Relaxed structures: I4/m Ti5Te4(110) on I4/m Nb5Te4(110)

2 cells of Ti5Te4(110) on 2 of Nb5Te4(110), with [1-1-1] along [001]; the film is strained by +1.1% and −0.7% in the plane and −0.1% along its normal. The learned potential PET-MAD placed the film on the substrate, for up to three pairs of terminations. DFT then relaxed up to 6 Å on each side of the interface, with the rest of the substrate held and the rest of the film rigid, and the same atoms of each slab alone.

The interface (20 Nb, 32 Te and 20 Ti atoms), relaxed in r2SCAN+rVV10:
72
Lattice="-7.3693 0 0 1.8423 -7.309 0 0 0 40.32" pbc="T T F"
Te -3.685 -5.65 6.924
Te 0 -5.65 6.924
Nb -3.687 -0.382 7.621
Nb -0.002 -0.382 7.621
Te -5.528 -2.497 7.686
Te -1.843 -2.497 7.686
Nb -5.527 -4.953 9.044
Nb -1.843 -4.953 9.044
Nb -3.685 -7.206 9.565
Nb 0 -7.206 9.565
Nb -3.683 -2.208 9.9
Nb 0.001 -2.208 9.9
Te -3.684 -4.715 11.202
Te 0 -4.715 11.202
Nb -5.527 -6.807 11.707
Nb -1.842 -6.807 11.707
Te -5.527 -1.642 11.988
Te -1.842 -1.642 11.988
Te -5.527 -5.667 14.238
Te -1.842 -5.667 14.238
Nb -5.527 -0.502 14.519
Nb -1.842 -0.502 14.519
Te 0.011 -2.595 15.007
Te -3.691 -2.602 15.071
Nb -0.132 -5.077 16.346
Nb -3.55 -5.13 16.362
Nb -3.624 -0.085 16.704
Nb -0.019 -0.064 16.702
Nb -1.77 -2.381 17.13
Nb -5.573 -2.36 17.179
Te -5.536 -4.904 18.418
Te -1.833 -4.674 18.747
Nb -3.52 -6.899 18.797
Nb -0.148 -6.859 18.956
Te -3.636 -1.765 19.129
Te -0.017 -1.601 19.18
Ti -2.275 -5.124 21.506
Te -3.886 -7.301 21.609
Te -4.734 -3.772 21.618
Ti -3.311 -1.345 21.813
Te 0.061 -6.403 22.125
Te -0.95 -2.786 22.308
Ti -5.864 -2.073 23.448
Ti -4.998 -5.725 23.517
Ti -2.279 -6.922 23.872
Ti -3.21 -3.394 23.938
Ti -0.612 -4.673 24.287
Ti -1.575 -0.915 24.28
Te -5.567 -3.926 25.507
Te -6.471 -0.293 25.475
Ti -3.181 -5.271 26.098
Ti -4.102 -1.617 26.098
Te -0.752 -6.598 26.299
Te -1.673 -2.944 26.299
Te -4.283 -5.56 28.63
Te -5.204 -1.906 28.63
Ti -1.856 -6.888 28.834
Ti -2.777 -3.234 28.834
Te -0.384 -4.557 29.44
Te -1.305 -0.903 29.44
Ti -5.344 -3.89 30.617
Ti -6.265 -0.236 30.617
Ti -2.713 -5.159 30.988
Ti -3.634 -1.505 30.988
Ti -0.085 -6.428 31.495
Ti -1.007 -2.773 31.495
Te -5.055 -5.762 32.689
Te -5.976 -2.107 32.689
Ti -2.649 -7.088 32.945
Ti -3.57 -3.433 32.945
Te -1.214 -4.773 33.47
Te -2.135 -1.119 33.47

The strained slab of I4/m Ti5Te4(110) alone (16 Te and 20 Ti atoms), relaxed in r2SCAN+rVV10:
36
Lattice="-7.3693 0 0 1.8423 -7.309 0 0 0 25.6" pbc="T T F"
Te -4.62 -3.785 6.791
Te -5.542 -0.13 6.791
Ti -2.251 -5.136 7.335
Ti -3.172 -1.481 7.335
Te 0.125 -6.465 7.583
Te -0.796 -2.811 7.583
Ti -4.865 -5.797 8.76
Ti -5.786 -2.142 8.76
Ti -2.206 -7.066 9.26
Ti -3.127 -3.412 9.26
Ti -0.506 -4.679 9.644
Ti -1.427 -1.025 9.644
Te -5.465 -4.008 10.797
Te -6.386 -0.354 10.797
Ti -3.086 -5.341 11.436
Ti -4.007 -1.687 11.436
Te -0.657 -6.668 11.637
Te -1.578 -3.014 11.637
Te -4.189 -5.63 13.968
Te -5.11 -1.976 13.968
Ti -1.761 -6.958 14.171
Ti -2.683 -3.304 14.171
Te -0.289 -4.627 14.778
Te -1.21 -0.973 14.778
Ti -5.25 -3.96 15.955
Ti -6.171 -0.306 15.955
Ti -2.619 -5.229 16.326
Ti -3.54 -1.575 16.326
Ti 0.009 -6.498 16.833
Ti -0.912 -2.844 16.833
Te -4.96 -5.832 18.027
Te -5.881 -2.177 18.027
Ti -2.554 -7.158 18.283
Ti -3.476 -3.503 18.283
Te -1.12 -4.844 18.808
Te -2.041 -1.189 18.808
